Relaxed structures: I-42d CuGaS2(101) on P21 HfZrO4(102) [ferroelectric hafnia (210)]

2 cells of CuGaS2(101) on 1 of HfZrO4(102), with [010] along [010]; the film is strained by −3.1% and −4.6% in the plane and +4.0% along its normal. The learned potential PET-MAD placed the film on the substrate, for up to three pairs of terminations. DFT then relaxed up to 6 Å on each side of the interface, with the rest of the substrate held and the rest of the film rigid, and the same atoms of each slab alone.

The interface (20 Cu, 20 Ga, 16 Hf, 64 O, 40 S and 16 Zr atoms), relaxed in r2SCAN+rVV10:
176
Lattice="5.0603 0 0 0 11.3636 0 0 0 57.6" pbc="T T F"
O 3.863 0.816 7.225
O 4.167 6.34 7.201
Hf 4.895 10.657 7.891
Zr 2.976 5.015 8.015
O 3.683 9.043 7.991
O 4.101 3.392 8.19
O 1.099 8.945 8.165
O 1.585 3.357 8.274
O 1.571 0.053 8.589
Hf 2.758 1.746 8.625
Zr 4.928 7.431 8.722
O 1.618 6.195 8.927
Zr 2.411 9.535 9.607
O 4.08 5.517 9.739
O 4.12 10.899 9.693
Hf 0.184 3.65 9.884
O 3.896 2.052 10.305
O 3.73 8.04 10.436
O 1.351 1.99 10.519
O 1.188 7.996 10.634
O 1.826 4.446 10.931
Hf 2.453 6.366 10.957
O 1.762 10.671 11.246
Zr 0.037 0.485 11.279
O 4.407 3.862 11.948
Zr 2.586 2.762 12.036
Hf 5.035 8.244 12.302
O 4.311 10.126 12.312
O 3.782 6.528 12.607
O 3.784 1.19 12.812
O 1.254 6.458 12.762
O 1.252 1.119 12.967
O 1.805 8.882 13.24
Hf 2.516 10.784 13.263
O 1.832 3.837 13.578
Zr 5.04 4.938 13.553
Zr 2.51 7.18 14.348
O 4.362 8.28 14.323
Hf 5.046 1.334 14.638
O 4.335 3.236 14.661
O 3.782 10.998 14.934
O 3.784 5.66 15.139
O 1.254 10.928 15.089
O 1.252 5.589 15.294
O 1.805 1.988 15.567
Hf 2.516 3.89 15.59
O 1.832 8.307 15.905
Zr 5.04 9.408 15.88
O 4.362 1.387 16.65
Zr 2.51 0.286 16.675
Hf 5.046 5.804 16.965
O 4.335 7.706 16.988
O 3.782 4.105 17.261
O 1.254 4.034 17.416
O 3.784 10.13 17.466
O 1.252 10.059 17.62
O 1.805 6.458 17.893
Hf 2.516 8.36 17.917
O 1.832 1.414 18.232
Zr 5.04 2.514 18.207
Zr 2.51 4.756 19.002
O 4.362 5.857 18.976
O 4.335 0.813 19.315
Hf 5.046 10.274 19.291
O 3.782 8.575 19.588
O 1.254 8.504 19.742
O 3.784 3.236 19.793
O 1.256 3.168 19.975
Hf 2.506 1.465 20.252
O 1.754 10.932 20.285
Zr 0.046 6.936 20.503
O 1.872 5.803 20.598
Zr 2.536 9.221 21.326
O 4.235 10.414 21.294
Hf 5.038 3.356 21.64
O 4.371 5.235 21.622
O 3.717 1.765 21.947
O 3.864 7.704 21.996
O 1.222 1.63 22.058
O 1.342 7.591 22.204
Hf 2.679 6.008 22.645
Zr 4.955 0.16 22.902
O 1.682 4.132 22.872
O 1.387 10 22.959
O 4.368 3.42 23.73
Zr 2.473 2.275 23.777
Hf 0.15 7.959 23.826
O 3.886 9.543 23.91
O 4.141 6.275 24.119
O 3.634 0.687 24.336
O 1.175 0.759 24.433
O 1.567 6.353 24.372
Zr 0.462 4.75 24.743
Hf 2.325 10.473 24.756
O 0.988 8.922 25.436
O 2.013 3.391 25.533
S 4.393 5.172 26.951
Ga 2.997 3.346 27.185
S 1.961 11.006 27.175
Ga 0.966 9.01 27.363
S 4.559 1.747 27.658
S 2.125 7.209 27.917
Ga 3.522 0.071 28.73
Ga 0.742 5.62 28.687
S 4.59 9.489 29.115
S 1.978 3.813 29.167
Cu 0.555 2.111 29.662
Cu 3.203 7.849 29.794
S 2.026 0.471 30.41
S 4.504 6.112 30.458
Cu 3.228 4.328 30.983
Cu 0.719 10.063 30.968
S 4.576 2.641 31.627
S 2.029 8.355 31.648
Ga 3.252 0.928 32.244
Ga 0.738 6.611 32.241
S 2.054 4.887 32.858
S 4.585 10.569 32.858
Ga 0.727 3.179 33.487
Ga 3.257 8.861 33.487
S 2.038 1.449 34.07
S 4.568 7.131 34.07
Cu 3.22 5.444 34.717
Cu 0.69 11.125 34.717
S 4.544 3.721 35.315
S 2.014 9.403 35.315
Cu 3.211 2.004 35.919
Cu 0.681 7.686 35.919
S 4.566 0.319 36.558
S 2.036 6.001 36.558
Ga 0.728 4.268 37.142
Ga 3.258 9.95 37.142
S 2.054 2.563 37.777
S 4.585 8.244 37.777
Ga 0.727 0.854 38.407
Ga 3.257 6.536 38.407
S 4.568 4.806 38.989
S 2.038 10.488 38.989
Cu 3.22 3.119 39.636
Cu 0.69 8.801 39.636
S 4.544 1.397 40.234
S 2.014 7.079 40.234
Cu 0.681 5.361 40.838
Cu 3.211 11.043 40.838
S 2.036 3.677 41.477
S 4.566 9.359 41.477
Ga 0.728 1.943 42.061
Ga 3.258 7.625 42.061
S 2.054 0.238 42.696
S 4.585 5.92 42.696
Ga 3.257 4.211 43.325
Ga 0.727 9.893 43.325
S 4.568 2.482 43.908
S 2.038 8.163 43.908
Cu 3.22 0.794 44.555
Cu 0.69 6.476 44.555
S 2.014 4.754 45.153
S 4.544 10.436 45.153
Cu 0.712 3.003 45.738
Cu 3.242 8.685 45.738
S 2.051 1.314 46.415
S 4.581 6.995 46.415
Ga 3.283 5.255 46.97
Ga 0.752 10.936 46.97
S 4.568 3.494 47.581
S 2.038 9.176 47.581
Ga 3.189 1.843 48.364
Ga 0.659 7.525 48.364
S 1.957 5.675 48.784
S 4.487 11.356 48.784
Cu 1.033 3.641 49.178
Cu 3.563 9.322 49.178
Cu 0.887 1.122 49.824
Cu 3.417 6.804 49.824
S 2.424 2.437 50.408
S 4.954 8.119 50.408

The strained slab of I-42d CuGaS2(101) alone (20 Cu, 20 Ga and 40 S atoms), relaxed in r2SCAN+rVV10:
80
Lattice="5.0603 0 0 0 11.3636 0 0 0 38.4" pbc="T T F"
S 4.546 5.048 7.352
S 2.015 10.73 7.353
S 4.656 1.541 8.402
S 2.126 7.223 8.402
Ga 3.59 3.455 8.466
Ga 1.06 9.136 8.466
Ga 0.719 5.637 9.122
Ga 3.249 11.319 9.122
S 1.942 3.845 9.888
S 4.472 9.526 9.888
Cu 0.6 2.087 10.359
Cu 3.129 7.769 10.358
S 2.01 0.417 11.003
S 4.54 6.099 11.003
Cu 3.254 4.362 11.643
Cu 0.723 10.043 11.643
S 4.552 2.626 12.271
S 2.022 8.308 12.271
Ga 3.24 0.888 12.85
Ga 0.71 6.57 12.85
S 2.043 4.859 13.49
S 4.573 10.541 13.49
Ga 0.715 3.15 14.12
Ga 3.245 8.832 14.12
S 2.026 1.421 14.702
S 4.556 7.103 14.702
Cu 3.208 5.415 15.349
Cu 0.678 11.097 15.349
S 4.532 3.693 15.947
S 2.002 9.375 15.947
Cu 3.199 1.976 16.551
Cu 0.669 7.658 16.551
S 4.554 0.291 17.19
S 2.024 5.973 17.19
Ga 0.716 4.24 17.774
Ga 3.246 9.922 17.774
S 2.043 2.534 18.409
S 4.573 8.216 18.409
Ga 0.715 0.826 19.038
Ga 3.245 6.508 19.038
S 4.556 4.778 19.621
S 2.026 10.46 19.621
Cu 3.208 3.091 20.268
Cu 0.678 8.773 20.268
S 4.532 1.369 20.866
S 2.002 7.051 20.866
Cu 0.669 5.333 21.47
Cu 3.199 11.015 21.47
S 2.024 3.649 22.109
S 4.554 9.331 22.109
Ga 0.716 1.915 22.693
Ga 3.246 7.597 22.693
S 2.043 0.21 23.328
S 4.573 5.892 23.328
Ga 3.245 4.183 23.958
Ga 0.715 9.865 23.958
S 4.556 2.453 24.54
S 2.026 8.135 24.54
Cu 3.208 0.766 25.187
Cu 0.678 6.448 25.187
S 2.002 4.726 25.785
S 4.532 10.408 25.785
Cu 0.7 2.975 26.37
Cu 3.231 8.657 26.37
S 2.039 1.286 27.047
S 4.569 6.967 27.047
Ga 3.271 5.226 27.602
Ga 0.74 10.908 27.602
S 4.556 3.466 28.213
S 2.026 9.148 28.213
Ga 3.177 1.815 28.996
Ga 0.647 7.497 28.996
S 1.945 5.647 29.416
S 4.475 11.328 29.416
Cu 1.021 3.613 29.81
Cu 3.552 9.294 29.81
Cu 0.875 1.094 30.456
Cu 3.405 6.776 30.456
S 2.412 2.409 31.04
S 4.942 8.091 31.04

The interface (20 Cu, 20 Ga, 16 Hf, 64 O, 40 S and 16 Zr atoms), relaxed in r2SCAN+rVV10:
176
Lattice="5.0603 0 0 0 11.3636 0 0 0 57.6" pbc="T T F"
O 3.863 0.816 7.229
O 4.167 6.34 7.205
Hf 4.895 10.657 7.896
Zr 2.976 5.015 8.019
O 3.683 9.043 7.996
O 4.101 3.392 8.195
O 1.099 8.945 8.169
O 1.585 3.357 8.278
O 1.571 0.053 8.594
Hf 2.758 1.746 8.629
Zr 4.928 7.431 8.726
O 1.618 6.195 8.932
Zr 2.411 9.535 9.611
O 4.08 5.517 9.743
O 4.12 10.899 9.698
Hf 0.184 3.65 9.888
O 3.896 2.052 10.31
O 3.73 8.04 10.44
O 1.351 1.99 10.524
O 1.188 7.996 10.638
O 1.826 4.446 10.935
Hf 2.453 6.366 10.961
Zr 0.037 0.485 11.283
O 1.762 10.671 11.25
Zr 2.586 2.762 12.04
O 4.407 3.862 11.953
Hf 5.035 8.244 12.306
O 4.311 10.126 12.317
O 3.782 6.528 12.612
O 3.784 1.19 12.817
O 1.254 6.458 12.767
O 1.252 1.119 12.971
O 1.805 8.882 13.244
Hf 2.516 10.784 13.268
O 1.832 3.837 13.583
Zr 5.04 4.938 13.557
O 4.362 8.28 14.327
Zr 2.51 7.18 14.352
Hf 5.046 1.334 14.642
O 4.335 3.236 14.666
O 3.782 10.998 14.938
O 3.784 5.66 15.143
O 1.254 10.928 15.093
O 1.252 5.589 15.298
O 1.805 1.988 15.571
Hf 2.516 3.89 15.595
O 1.832 8.307 15.91
Zr 5.04 9.408 15.884
Zr 2.51 0.286 16.679
O 4.362 1.387 16.654
Hf 5.046 5.804 16.969
O 4.335 7.706 16.992
O 3.782 4.105 17.265
O 1.254 4.034 17.42
O 3.784 10.13 17.47
O 1.252 10.059 17.625
O 1.805 6.458 17.898
Hf 2.516 8.36 17.921
O 1.832 1.414 18.236
Zr 5.04 2.514 18.211
Zr 2.51 4.756 19.006
O 4.362 5.857 18.981
O 4.335 0.813 19.319
Hf 5.046 10.274 19.296
O 3.782 8.575 19.592
O 1.254 8.504 19.747
O 3.784 3.236 19.797
O 1.255 3.145 20.002
Hf 2.519 1.458 20.271
O 1.766 10.935 20.271
Zr 0.033 6.944 20.519
O 1.868 5.824 20.595
Zr 2.527 9.223 21.32
O 4.274 10.38 21.316
Hf 5.024 3.34 21.647
O 4.363 5.239 21.631
O 3.747 1.73 21.909
O 3.851 7.708 22.032
O 1.223 1.607 22.171
O 1.327 7.624 22.217
Hf 2.672 6.003 22.637
O 1.612 4.144 22.829
Zr 4.969 0.108 22.92
O 1.56 10.117 22.943
O 4.255 3.448 23.709
Zr 2.455 2.301 23.811
Hf 0.167 7.919 23.875
O 4.061 9.596 24.002
O 4.095 6.291 24.21
O 3.591 0.706 24.265
O 1.552 6.303 24.316
O 1.097 0.628 24.705
Zr 0.431 4.713 24.723
Hf 2.398 10.39 24.844
O 1.806 3.329 25.384
O 1.284 8.795 25.376
Cu 0.104 0.798 26.395
Cu 1.499 7.519 26.79
S 3.414 10.949 27.125
S 0.619 5.504 27.164
Cu 1.916 3.699 27.537
Cu 4.526 9.259 28.031
S 0.795 1.871 28.242
S 3.171 7.564 28.328
Ga 2.152 0.183 28.902
Ga 4.459 5.82 28.981
S 3.192 4.033 29.428
S 0.817 9.854 29.623
Ga 4.619 2.405 30.11
Ga 2.034 8.069 30.224
S 3.31 0.692 30.772
S 0.721 6.32 30.768
Cu 2.093 4.611 31.346
Cu 4.582 10.329 31.409
S 0.767 2.893 31.984
S 3.317 8.57 32.019
Cu 2.087 1.139 32.6
Cu 4.617 6.821 32.6
S 3.262 5.136 33.239
S 0.732 10.818 33.239
Ga 4.571 3.403 33.823
Ga 2.04 9.085 33.823
S 3.244 1.697 34.458
S 0.714 7.379 34.458
Ga 2.041 5.671 35.088
Ga 4.572 11.353 35.088
S 0.73 3.941 35.67
S 3.261 9.623 35.67
Cu 2.078 2.254 36.317
Cu 4.608 7.936 36.317
S 0.754 0.532 36.915
S 3.284 6.214 36.915
Cu 4.617 4.496 37.519
Cu 2.087 10.178 37.519
S 3.262 2.812 38.158
S 0.732 8.493 38.158
Ga 4.571 1.078 38.742
Ga 2.04 6.76 38.742
S 0.714 5.055 39.377
S 3.244 10.737 39.377
Ga 2.041 3.346 40.007
Ga 4.572 9.028 40.007
S 0.73 1.616 40.589
S 3.261 7.298 40.589
Cu 4.608 5.611 41.236
Cu 2.078 11.293 41.236
S 3.284 3.889 41.834
S 0.754 9.571 41.834
Cu 4.617 2.172 42.438
Cu 2.087 7.853 42.438
S 3.262 0.487 43.077
S 0.732 6.169 43.077
Ga 2.04 4.436 43.661
Ga 4.571 10.117 43.661
S 0.714 2.73 44.296
S 3.244 8.412 44.296
Ga 2.041 1.022 44.926
Ga 4.572 6.704 44.926
S 3.264 4.964 45.503
S 0.734 10.646 45.503
Cu 4.547 3.227 46.147
Cu 2.017 8.909 46.147
S 3.279 1.477 46.768
S 0.749 7.159 46.768
Cu 2.184 5.505 47.425
Cu 4.714 11.187 47.425
S 0.822 3.747 47.889
S 3.352 9.428 47.889
Ga 2.031 1.948 48.653
Ga 4.561 7.63 48.653
Ga 4.215 4.125 49.294
Ga 1.685 9.807 49.294
S 0.63 0.364 49.392
S 3.161 6.046 49.392
S 3.27 2.538 50.422
S 0.74 8.22 50.422

The strained slab of I-42d CuGaS2(101) alone (20 Cu, 20 Ga and 40 S atoms), relaxed in r2SCAN+rVV10:
80
Lattice="5.0603 0 0 0 11.3636 0 0 0 38.4" pbc="T T F"
S 0.358 5.136 7.355
S 2.888 10.818 7.355
Cu 4.422 0.779 7.914
Cu 1.892 6.461 7.914
Cu 1.756 3.937 8.59
Cu 4.286 9.619 8.59
S 0.813 1.904 8.979
S 3.343 7.586 8.979
Ga 2.139 0.071 9.405
Ga 4.67 5.753 9.405
S 3.278 4.11 10.182
S 0.748 9.792 10.182
Ga 4.565 2.35 10.813
Ga 2.035 8.032 10.813
S 3.252 0.616 11.354
S 0.722 6.298 11.354
Cu 2.057 4.614 12.015
Cu 4.587 10.296 12.015
S 0.771 2.858 12.625
S 3.301 8.54 12.625
Cu 2.083 1.099 13.217
Cu 4.613 6.781 13.217
S 3.257 5.096 13.857
S 0.727 10.778 13.857
Ga 4.566 3.363 14.44
Ga 2.036 9.045 14.44
S 3.239 1.658 15.075
S 0.709 7.339 15.075
Ga 2.037 5.631 15.705
Ga 4.567 11.313 15.705
S 0.726 3.901 16.287
S 3.256 9.583 16.287
Cu 2.073 2.214 16.934
Cu 4.603 7.896 16.934
S 0.749 0.492 17.532
S 3.279 6.174 17.532
Cu 4.613 4.456 18.136
Cu 2.083 10.138 18.136
S 3.257 2.772 18.776
S 0.727 8.454 18.776
Ga 4.566 1.039 19.359
Ga 2.036 6.72 19.359
S 0.709 5.015 19.994
S 3.239 10.697 19.994
Ga 2.037 3.306 20.624
Ga 4.567 8.988 20.624
S 0.726 1.577 21.206
S 3.256 7.258 21.206
Cu 4.603 5.571 21.854
Cu 2.073 11.253 21.854
S 3.279 3.849 22.451
S 0.749 9.531 22.451
Cu 4.613 2.132 23.055
Cu 2.083 7.814 23.055
S 3.257 0.447 23.695
S 0.727 6.129 23.695
Ga 2.036 4.396 24.278
Ga 4.566 10.078 24.278
S 0.709 2.69 24.913
S 3.239 8.372 24.913
Ga 2.037 0.982 25.543
Ga 4.567 6.664 25.543
S 3.259 4.924 26.12
S 0.729 10.606 26.12
Cu 4.542 3.187 26.764
Cu 2.012 8.869 26.764
S 3.274 1.438 27.385
S 0.744 7.119 27.385
Cu 2.179 5.465 28.042
Cu 4.71 11.147 28.042
S 0.817 3.707 28.506
S 3.348 9.389 28.506
Ga 2.026 1.908 29.27
Ga 4.557 7.59 29.27
Ga 4.211 4.085 29.911
Ga 1.68 9.767 29.911
S 0.626 0.324 30.009
S 3.156 6.006 30.009
S 3.265 2.498 31.039
S 0.735 8.18 31.039
